Relaxed structures: Fm-3m Pt(100) on Pnma PbCl2(100)

10 cells of Pt(100) on 2 of PbCl2(100), with [021] along [010]; the film is strained by +2.9% and +2.8% in the plane and −4.9% along its normal. The learned potential PET-MAD placed the film on the substrate, for up to three pairs of terminations. DFT then relaxed up to 6 Å on each side of the interface, with the rest of the substrate held and the rest of the film rigid, and the same atoms of each slab alone.

The interface (Cl40Pb20Pt60), relaxed in r2SCAN+rVV10:
120
Lattice="9.048 0 0 0 9.0545 0 0 0 43.2" pbc="T T F"
Cl 3.401 5.973 6.505
Cl 7.925 5.973 6.505
Cl 1.135 8.734 7.352
Cl 5.659 8.734 7.352
Pb 1.153 5.901 8.171
Pb 5.677 5.901 8.171
Pb 3.387 0.974 8.627
Pb 7.911 0.974 8.627
Cl 3.391 3.805 9.148
Cl 7.915 3.805 9.148
Cl 3.395 7.614 10.109
Cl 7.919 7.614 10.109
Cl 1.133 1.461 10.525
Cl 5.657 1.461 10.525
Cl 1.13 5.219 11.402
Cl 5.654 5.219 11.402
Pb 1.131 8.178 12.114
Pb 5.655 8.178 12.114
Pb 3.393 3.651 12.296
Pb 7.917 3.651 12.296
Cl 3.393 0.679 13.021
Cl 7.917 0.679 13.021
Cl 3.393 5.996 13.934
Cl 7.917 5.996 13.934
Cl 1.131 3.058 14.26
Cl 5.655 3.058 14.26
Cl 1.131 8.376 15.174
Cl 5.655 8.376 15.174
Pb 1.131 5.404 15.898
Pb 5.655 5.404 15.898
Pb 3.393 0.876 16.08
Pb 7.917 0.876 16.08
Cl 3.393 3.848 16.804
Cl 7.917 3.848 16.804
Cl 3.393 7.586 17.717
Cl 7.917 7.586 17.717
Cl 1.131 1.469 18.044
Cl 5.655 1.469 18.044
Cl 1.131 5.206 18.957
Cl 5.655 5.206 18.957
Pb 1.131 8.178 19.681
Pb 5.655 8.178 19.681
Pb 3.383 3.766 19.859
Pb 7.985 3.64 19.977
Cl 3.378 0.697 20.486
Cl 7.96 0.652 20.668
Cl 3.484 6.249 21.358
Cl 7.875 6.074 21.485
Cl 1.302 3.167 21.848
Cl 5.459 3.173 21.943
Pb 5.573 5.833 23.143
Cl 5.643 8.621 23.072
Pb 3.237 1.348 23.185
Cl 1.198 8.548 23.386
Pb 8.09 1.154 24.686
Cl 7.293 3.994 24.927
Cl 3.335 5.738 24.975
Pb 0.482 6.075 25.017
Cl 1.508 2.712 25.131
Cl 5.005 1.579 25.62
Pt 5.574 0.028 27.329
Pt 1.803 1.946 27.326
Pt 7.353 3.876 27.295
Pt 3.784 5.749 27.275
Pt 0.088 7.481 27.348
Pt 8.236 1.035 27.389
Pt 4.583 3.103 27.387
Pt 6.484 6.54 27.399
Pt 0.941 4.817 27.487
Pt 2.78 8.349 27.455
Pt 3.696 1.161 29.203
Pt 6.397 2.037 29.2
Pt 2.793 3.866 29.229
Pt 5.485 4.756 29.24
Pt 1.007 0.253 29.28
Pt 0.029 2.933 29.254
Pt 8.193 5.647 29.298
Pt 1.903 6.579 29.282
Pt 4.605 7.451 29.262
Pt 7.298 8.35 29.275
Pt 5.485 0.241 31.113
Pt 8.2 1.114 31.101
Pt 1.877 2.071 31.127
Pt 4.589 2.938 31.095
Pt 7.296 3.83 31.131
Pt 0.982 4.77 31.101
Pt 3.701 5.653 31.13
Pt 6.396 6.561 31.119
Pt 0.071 7.48 31.127
Pt 2.796 8.392 31.115
Pt 0.976 0.229 32.957
Pt 3.69 1.135 32.957
Pt 6.404 2.04 32.957
Pt 0.071 2.946 32.957
Pt 2.785 3.851 32.957
Pt 5.5 4.757 32.957
Pt 8.214 5.662 32.957
Pt 1.881 6.568 32.957
Pt 4.595 7.473 32.957
Pt 7.309 8.379 32.957
Pt 5.502 0.229 34.825
Pt 8.216 1.135 34.825
Pt 1.883 2.04 34.825
Pt 4.597 2.946 34.825
Pt 7.311 3.851 34.825
Pt 0.978 4.757 34.825
Pt 3.692 5.662 34.825
Pt 6.407 6.568 34.825
Pt 0.073 7.473 34.825
Pt 2.788 8.379 34.825
Pt 0.978 0.232 36.645
Pt 3.692 1.137 36.645
Pt 6.407 2.043 36.645
Pt 0.073 2.948 36.645
Pt 2.788 3.853 36.645
Pt 5.502 4.759 36.645
Pt 8.216 5.664 36.645
Pt 1.883 6.57 36.645
Pt 4.597 7.475 36.645
Pt 7.311 8.381 36.645

The strained slab of Fm-3m Pt(100) alone (Pt60), relaxed in r2SCAN+rVV10:
60
Lattice="9.048 0 0 0 9.0545 0 0 0 22.4" pbc="T T F"
Pt 5.524 0.217 6.613
Pt 8.239 1.122 6.613
Pt 1.905 2.027 6.613
Pt 4.62 2.933 6.613
Pt 7.334 3.838 6.613
Pt 1 4.744 6.613
Pt 3.715 5.649 6.613
Pt 6.429 6.555 6.613
Pt 0.096 7.46 6.613
Pt 2.81 8.366 6.613
Pt 1 0.216 8.435
Pt 3.715 1.122 8.435
Pt 6.429 2.027 8.435
Pt 0.095 2.933 8.435
Pt 2.81 3.838 8.435
Pt 5.524 4.744 8.435
Pt 8.239 5.649 8.435
Pt 1.905 6.554 8.435
Pt 4.619 7.46 8.435
Pt 7.334 8.365 8.435
Pt 5.524 0.216 10.283
Pt 8.238 1.121 10.283
Pt 1.904 2.027 10.283
Pt 4.619 2.932 10.283
Pt 7.333 3.838 10.283
Pt 1 4.743 10.283
Pt 3.714 5.649 10.283
Pt 6.428 6.554 10.283
Pt 0.095 7.46 10.283
Pt 2.809 8.365 10.283
Pt 1 0.216 12.135
Pt 3.714 1.121 12.135
Pt 6.428 2.027 12.135
Pt 0.095 2.932 12.135
Pt 2.809 3.838 12.135
Pt 5.524 4.743 12.135
Pt 8.238 5.649 12.135
Pt 1.904 6.554 12.135
Pt 4.619 7.46 12.135
Pt 7.333 8.365 12.135
Pt 5.526 0.216 14.003
Pt 8.24 1.121 14.003
Pt 1.907 2.027 14.003
Pt 4.621 2.932 14.003
Pt 7.335 3.838 14.003
Pt 1.002 4.743 14.003
Pt 3.716 5.649 14.003
Pt 6.431 6.554 14.003
Pt 0.097 7.46 14.003
Pt 2.811 8.365 14.003
Pt 1.002 0.218 15.823
Pt 3.716 1.123 15.823
Pt 6.431 2.029 15.823
Pt 0.097 2.934 15.823
Pt 2.811 3.84 15.823
Pt 5.526 4.745 15.823
Pt 8.24 5.651 15.823
Pt 1.907 6.556 15.823
Pt 4.621 7.462 15.823
Pt 7.335 8.367 15.823

The interface (Cl40Pb20Pt60), relaxed in r2SCAN+rVV10:
120
Lattice="9.048 0 0 0 9.0545 0 0 0 44.8" pbc="T T F"
Cl 1.135 4.573 6.618
Cl 5.659 4.573 6.618
Pb 3.393 3.667 7.97
Pb 7.917 3.667 7.97
Cl 3.389 5.844 9.482
Cl 7.913 5.844 9.482
Cl 1.141 2.896 9.95
Cl 5.665 2.896 9.95
Cl 1.13 8.431 10.643
Cl 5.654 8.431 10.643
Pb 1.129 5.373 11.449
Pb 5.653 5.373 11.449
Pb 3.372 0.805 11.719
Pb 7.896 0.805 11.719
Cl 3.388 3.852 12.43
Cl 7.912 3.852 12.43
Cl 3.393 7.586 13.339
Cl 7.917 7.586 13.339
Cl 1.131 1.469 13.666
Cl 5.655 1.469 13.666
Cl 1.131 5.206 14.579
Cl 5.655 5.206 14.579
Pb 1.131 8.178 15.303
Pb 5.655 8.178 15.303
Pb 3.393 3.651 15.486
Pb 7.917 3.651 15.486
Cl 3.393 0.679 16.21
Cl 7.917 0.679 16.21
Cl 3.393 5.996 17.123
Cl 7.917 5.996 17.123
Cl 1.131 3.058 17.45
Cl 5.655 3.058 17.45
Cl 1.131 8.376 18.363
Cl 5.655 8.376 18.363
Pb 1.131 5.404 19.087
Pb 5.655 5.404 19.087
Pb 3.393 0.876 19.269
Pb 7.917 0.876 19.269
Cl 3.393 3.848 19.993
Cl 7.917 3.848 19.993
Cl 3.393 7.586 20.906
Cl 7.917 7.586 20.906
Cl 1.121 1.431 21.262
Cl 5.649 1.501 21.266
Cl 1.168 5.188 22.12
Cl 5.627 5.26 22.181
Pb 5.619 8.265 22.817
Pb 1.11 8.164 22.86
Pb 7.849 3.558 23.049
Pb 3.443 3.681 23.169
Cl 7.849 0.588 23.889
Cl 3.427 0.542 23.969
Cl 8.217 6.147 24.659
Cl 1.026 2.906 24.839
Cl 3.154 5.934 24.934
Cl 5.756 3.407 25.059
Pb 0.972 4.956 26.59
Pb 6.027 5.85 26.716
Cl 7.791 1.585 27.127
Cl 3.212 1.866 27.081
Pt 2.713 3.478 28.715
Pt 3.593 0.345 28.787
Pt 6.194 1.39 28.829
Pt 0.087 2.553 28.782
Pt 8.059 5.143 28.758
Pt 5.395 4.187 28.897
Pt 1.834 6.132 28.894
Pt 4.481 6.853 28.865
Pt 7.182 7.751 28.889
Pt 0.89 8.676 28.927
Pt 8.127 0.611 30.689
Pt 1.808 1.513 30.66
Pt 4.494 2.331 30.671
Pt 7.221 3.28 30.676
Pt 0.898 4.191 30.67
Pt 3.579 5.077 30.744
Pt 9 6.9 30.735
Pt 5.388 8.703 30.735
Pt 6.297 5.983 30.766
Pt 2.692 7.854 30.784
Pt 3.59 0.594 32.585
Pt 6.323 1.471 32.567
Pt 9.027 2.408 32.563
Pt 2.689 3.271 32.566
Pt 5.411 4.17 32.573
Pt 8.134 5.097 32.57
Pt 1.776 5.995 32.572
Pt 4.477 6.909 32.589
Pt 7.196 7.815 32.58
Pt 0.849 8.745 32.579
Pt 8.112 0.575 34.416
Pt 1.778 1.48 34.416
Pt 4.493 2.385 34.416
Pt 7.207 3.291 34.416
Pt 0.874 4.196 34.416
Pt 3.588 5.102 34.416
Pt 6.302 6.007 34.416
Pt 9.017 6.913 34.416
Pt 2.683 7.818 34.416
Pt 5.397 8.724 34.416
Pt 3.59 0.575 36.285
Pt 6.304 1.48 36.285
Pt 9.019 2.385 36.285
Pt 2.685 3.291 36.285
Pt 5.4 4.196 36.285
Pt 8.114 5.102 36.285
Pt 1.78 6.007 36.285
Pt 4.495 6.913 36.285
Pt 7.209 7.818 36.285
Pt 0.876 8.724 36.285
Pt 8.114 0.577 38.105
Pt 1.78 1.482 38.105
Pt 4.495 2.388 38.105
Pt 7.209 3.293 38.105
Pt 0.876 4.199 38.105
Pt 3.59 5.104 38.105
Pt 6.304 6.009 38.105
Pt 9.019 6.915 38.105
Pt 2.685 7.82 38.105
Pt 5.4 8.726 38.105
